Relaxed structures: Pm-3m LaCd(111) on P63/mmc InSe(0001)

4 cells of LaCd(111) on 7 of InSe(0001), with [01-1] along [5-4-10]; the film is strained by −3.6% and −3.6% in the plane and +4.0% along its normal. The learned potential PET-MAD placed the film on the substrate, for up to three pairs of terminations. DFT then relaxed up to 6 Å on each side of the interface, with the rest of the substrate held and the rest of the film rigid, and the same atoms of each slab alone.

The interface (24 Cd, 42 In, 24 La and 42 Se atoms), relaxed in r2SCAN+rVV10:
132
Lattice="-2.0128 10.4589 0 -8.0513 -6.9726 0 0 0 50.4" pbc="T T F"
Se -8.045 -4.643 6.642
Se -6.032 -1.156 6.642
Se -2.006 -1.156 6.642
Se -8.045 2.33 6.642
Se -4.019 2.33 6.642
Se -6.032 5.816 6.642
Se -2.006 5.816 6.642
In -8.045 -2.317 7.911
In -4.02 -2.317 7.911
In -6.033 1.17 7.911
In -2.007 1.17 7.911
In -8.045 4.656 7.911
In -4.02 4.656 7.911
In -2.007 8.142 7.911
In -8.051 -2.324 10.709
In -4.026 -2.324 10.709
In -6.038 1.162 10.709
In -2.013 1.162 10.709
In -8.051 4.648 10.709
In -4.026 4.648 10.709
In -2.013 8.135 10.709
Se -8.051 -4.648 11.977
Se -6.038 -1.162 11.977
Se -2.013 -1.162 11.977
Se -8.051 2.324 11.977
Se -4.026 2.324 11.977
Se -6.038 5.811 11.977
Se -2.013 5.811 11.977
Se -8.051 -2.324 15.106
Se -4.026 -2.324 15.106
Se -6.038 1.162 15.106
Se -2.013 1.162 15.106
Se -8.051 4.648 15.106
Se -4.026 4.648 15.106
Se -2.013 8.135 15.106
In -8.051 -4.648 16.373
In -6.038 -1.162 16.373
In -2.013 -1.162 16.373
In -8.051 2.324 16.373
In -4.026 2.324 16.373
In -6.038 5.811 16.373
In -2.013 5.811 16.373
In -8.051 -4.648 19.164
In -6.038 -1.162 19.164
In -2.013 -1.162 19.164
In -8.051 2.324 19.164
In -4.026 2.324 19.164
In -6.038 5.811 19.164
In -2.013 5.811 19.164
Se -8.051 -2.324 20.432
Se -4.026 -2.324 20.432
Se -6.038 1.162 20.432
Se -2.013 1.162 20.432
Se -8.051 4.648 20.432
Se -4.026 4.648 20.432
Se -2.013 8.135 20.432
Se -8.051 -4.648 23.561
Se -6.038 -1.162 23.561
Se -2.013 -1.162 23.561
Se -8.051 2.324 23.561
Se -4.026 2.324 23.561
Se -6.038 5.811 23.561
Se -2.013 5.811 23.561
In -8.055 -2.322 24.801
In -4.005 -2.333 24.835
In -2.017 1.174 24.777
In -4.026 4.627 24.774
In -1.977 8.164 24.838
In -6.063 1.172 24.903
In -8.058 4.678 24.959
In -2.842 7.248 27.326
In -7.539 -3.139 27.426
In -4.85 5.173 27.355
In -1.513 1.726 27.495
In -5.86 0.241 27.641
In -4.665 -2.651 27.696
In -7.814 4.607 27.939
Se -1.758 -0.838 28.587
Se -8.441 -0.378 28.586
Se -3.513 3.124 28.956
La -3.785 0.445 30.449
La -9.448 2.098 30.397
La -1.114 4.203 30.405
La -5.561 5.001 30.61
Se -4.671 -2.54 30.668
Se -6.444 1.971 30.791
Se -3.043 6.561 30.884
Se -0.523 1.352 30.962
Cd -7.506 -0.19 32.493
Cd -4.484 8.292 32.644
Cd -3.423 3.244 32.848
Cd -6.512 -5.587 32.882
La -5.555 -2.537 33.482
La -1.541 0.839 33.663
La -6.412 2.562 33.701
La -2.317 6.104 33.704
Cd -5.439 5.581 34.423
Cd -9.464 2.122 34.679
Cd -8.505 -3.348 34.827
Cd -4.486 0.282 34.864
La -2.45 -2.098 35.997
La -7.505 -0.292 36.01
La -6.412 -5.507 36.093
La -3.521 3.266 36.127
Cd -5.478 -2.607 37.12
Cd -1.453 0.88 37.12
Cd -6.485 2.623 37.12
Cd -2.459 6.109 37.12
La -8.498 -3.188 38.292
La -4.472 0.299 38.292
La -9.504 2.042 38.292
La -5.478 5.528 38.292
Cd -6.486 -5.512 39.455
Cd -2.461 -2.026 39.455
Cd -7.493 -0.283 39.455
Cd -3.467 3.204 39.455
La -5.479 -2.612 40.534
La -1.454 0.874 40.534
La -6.486 2.617 40.534
La -2.46 6.104 40.534
Cd -8.498 -3.195 41.918
Cd -4.472 0.291 41.918
Cd -9.504 2.034 41.918
Cd -5.478 5.521 41.918
La -6.483 -5.521 42.894
La -2.458 -2.035 42.894
La -7.49 -0.292 42.894
La -3.464 3.195 42.894
Cd -5.476 -2.615 43.758
Cd -1.45 0.872 43.758
Cd -6.482 2.615 43.758
Cd -2.456 6.101 43.758

The strained slab of Pm-3m LaCd(111) alone (24 Cd and 24 La atoms), relaxed in r2SCAN+rVV10:
48
Lattice="-2.0128 10.4589 0 -8.0513 -6.9726 0 0 0 25.6" pbc="T T F"
La -4.445 0.312 6.583
La -8.567 -3.02 6.739
La -5.254 5.594 6.746
La -9.521 1.89 6.859
Cd -6.437 -5.479 7.154
Cd -2.538 -1.898 7.897
Cd -7.298 -0.259 7.916
Cd -3.465 3.091 7.875
La -5.532 -2.883 8.907
La -1.182 0.909 8.904
La -6.608 2.791 8.906
La -2.43 6.111 8.882
Cd -4.451 0.25 9.762
Cd -8.557 -3.135 10.157
Cd -9.502 1.922 10.209
Cd -5.335 5.501 10.171
La -6.453 -5.524 11.168
La -2.496 -1.984 11.256
La -7.363 -0.3 11.267
La -3.468 3.072 11.256
Cd -5.446 -2.636 12.355
Cd -1.421 0.85 12.355
Cd -6.453 2.594 12.355
Cd -2.427 6.08 12.355
La -8.466 -3.217 13.527
La -4.44 0.269 13.527
La -9.472 2.012 13.527
La -5.446 5.499 13.527
Cd -6.454 -5.541 14.69
Cd -2.429 -2.055 14.69
Cd -7.461 -0.312 14.69
Cd -3.435 3.174 14.69
La -5.447 -2.641 15.769
La -1.421 0.845 15.769
La -6.454 2.588 15.769
La -2.428 6.074 15.769
Cd -8.466 -3.224 17.153
Cd -4.44 0.262 17.153
Cd -9.472 2.005 17.153
Cd -5.446 5.491 17.153
La -6.451 -5.55 18.129
La -2.426 -2.064 18.129
La -7.458 -0.321 18.129
La -3.432 3.165 18.129
Cd -5.444 -2.644 18.993
Cd -1.418 0.842 18.993
Cd -6.45 2.585 18.993
Cd -2.424 6.072 18.993

The interface (24 Cd, 42 In, 24 La and 42 Se atoms), relaxed in r2SCAN+rVV10:
132
Lattice="-2.0128 10.4589 0 -8.0513 -6.9726 0 0 0 50.4" pbc="T T F"
Se -8.045 -4.643 6.696
Se -6.032 -1.156 6.696
Se -2.006 -1.156 6.696
Se -8.045 2.33 6.696
Se -4.019 2.33 6.696
Se -6.032 5.816 6.696
Se -2.006 5.816 6.696
In -8.045 -2.317 7.965
In -4.02 -2.317 7.965
In -6.033 1.17 7.965
In -2.007 1.17 7.965
In -8.045 4.656 7.965
In -4.02 4.656 7.965
In -2.007 8.142 7.965
In -8.051 -2.324 10.763
In -4.026 -2.324 10.763
In -6.038 1.162 10.763
In -2.013 1.162 10.763
In -8.051 4.648 10.763
In -4.026 4.648 10.763
In -2.013 8.135 10.763
Se -8.051 -4.648 12.03
Se -6.038 -1.162 12.03
Se -2.013 -1.162 12.03
Se -8.051 2.324 12.03
Se -4.026 2.324 12.03
Se -6.038 5.811 12.03
Se -2.013 5.811 12.03
Se -8.051 -2.324 15.159
Se -4.026 -2.324 15.159
Se -6.038 1.162 15.159
Se -2.013 1.162 15.159
Se -8.051 4.648 15.159
Se -4.026 4.648 15.159
Se -2.013 8.135 15.159
In -8.051 -4.648 16.427
In -6.038 -1.162 16.427
In -2.013 -1.162 16.427
In -8.051 2.324 16.427
In -4.026 2.324 16.427
In -6.038 5.811 16.427
In -2.013 5.811 16.427
In -8.051 -4.648 19.218
In -6.038 -1.162 19.218
In -2.013 -1.162 19.218
In -8.051 2.324 19.218
In -4.026 2.324 19.218
In -6.038 5.811 19.218
In -2.013 5.811 19.218
Se -8.051 -2.324 20.486
Se -4.026 -2.324 20.486
Se -6.038 1.162 20.486
Se -2.013 1.162 20.486
Se -8.051 4.648 20.486
Se -4.026 4.648 20.486
Se -2.013 8.135 20.486
Se -8.051 -4.648 23.615
Se -6.038 -1.162 23.615
Se -2.013 -1.162 23.615
Se -8.051 2.324 23.615
Se -4.026 2.324 23.615
Se -6.038 5.811 23.615
Se -2.013 5.811 23.615
In -8.059 -2.326 24.812
In -6.047 1.16 24.809
In -2.007 1.151 24.751
In -2.015 8.143 24.814
In -8.015 4.651 24.95
In -3.987 4.653 24.999
In -4.027 -2.344 25.054
In -1.995 1.039 27.523
In -8.265 -2.46 27.634
In -6.216 1.112 27.607
In -2.063 8.214 27.644
In -7.578 4.845 27.738
In -4.641 4.65 27.794
In -4.107 -2.977 27.941
Se -4.059 2.086 28.828
Se -6.17 -1.262 28.883
Se -2.196 5.85 28.945
Se -2.14 -1.211 29.058
Se -8.167 2.154 29.26
Se -0.467 2.381 29.263
Se -5.202 4.786 30.748
La -8.066 5.209 30.844
La -8.104 -0.425 31.022
La -2.46 1.141 31.292
Cd -5.848 2.105 31.412
La -4.283 7.434 31.564
Cd -9.672 2.581 31.779
Cd -2.514 4.464 31.765
Cd -5.496 -2.181 31.884
Cd -8.209 -3.932 33.1
Cd -5.227 4.271 33.588
Cd -3.86 -0.828 33.699
Cd -1.594 7.454 33.675
La -6.444 1.302 34.393
La -0.886 0.004 34.492
La -5.331 -3.856 34.573
La -2.269 4.678 34.87
Cd -4.191 7.339 35.306
Cd -3.404 1.753 35.421
Cd -7.28 -1.544 35.468
Cd -8.125 3.691 35.889
La -8.241 -4.454 36.93
La -4.216 -0.968 36.93
La -9.248 0.775 36.93
La -5.222 4.261 36.93
Cd -5.222 -3.873 38.102
Cd -1.196 -0.387 38.102
Cd -6.229 1.356 38.102
Cd -2.203 4.842 38.102
La -7.237 -1.552 39.175
La -3.212 1.935 39.175
La -8.243 3.678 39.175
La -4.218 7.164 39.175
Cd -8.247 -4.455 40.477
Cd -4.221 -0.969 40.477
Cd -9.253 0.774 40.477
Cd -5.227 4.26 40.477
La -5.233 -3.88 41.575
La -1.207 -0.393 41.575
La -6.239 1.35 41.575
La -2.214 4.836 41.575
Cd -7.245 -1.556 42.633
Cd -3.22 1.931 42.633
Cd -8.252 3.674 42.633
Cd -4.226 7.16 42.633
La -8.253 -4.464 43.802
La -4.228 -0.978 43.802
La -9.26 0.765 43.802
La -5.234 4.252 43.802

The strained slab of Pm-3m LaCd(111) alone (24 Cd and 24 La atoms), relaxed in r2SCAN+rVV10:
48
Lattice="-2.0128 10.4589 0 -8.0513 -6.9726 0 0 0 26.88" pbc="T T F"
Cd -9.167 0.74 6.951
Cd -6.203 1.55 7.607
Cd -2.315 4.89 7.601
Cd -5.092 -3.94 7.803
La -7.215 -1.488 8.248
La -8.546 3.628 8.427
La -4.039 7.505 8.447
La -2.993 1.75 8.53
Cd -5.194 4.293 8.847
Cd -8.115 -4.24 9.665
Cd -4.378 -1.008 9.67
Cd -9.114 0.701 9.959
La -6.045 1.579 10.835
La -2.378 4.783 10.834
La -5.035 -3.985 10.9
La -1.236 -0.288 10.851
Cd -7.201 -1.501 11.586
Cd -8.272 3.656 11.914
Cd -4.089 7.27 11.941
Cd -3.131 1.955 12.064
La -8.183 -4.423 13.143
La -4.158 -0.937 13.143
La -9.19 0.807 13.143
La -5.164 4.293 13.143
Cd -5.164 -3.842 14.316
Cd -1.138 -0.355 14.316
Cd -6.17 1.388 14.316
Cd -2.145 4.874 14.316
La -7.179 -1.52 15.389
La -3.153 1.966 15.389
La -8.185 3.71 15.389
La -4.16 7.196 15.389
Cd -8.188 -4.424 16.69
Cd -4.163 -0.937 16.69
Cd -9.195 0.806 16.69
Cd -5.169 4.292 16.69
La -5.175 -3.848 17.789
La -1.149 -0.362 17.789
La -6.181 1.381 17.789
La -2.156 4.868 17.789
Cd -7.187 -1.524 18.847
Cd -3.161 1.962 18.847
Cd -8.193 3.705 18.847
Cd -4.168 7.192 18.847
La -8.195 -4.433 20.015
La -4.17 -0.946 20.015
La -9.202 0.797 20.015
La -5.176 4.283 20.015
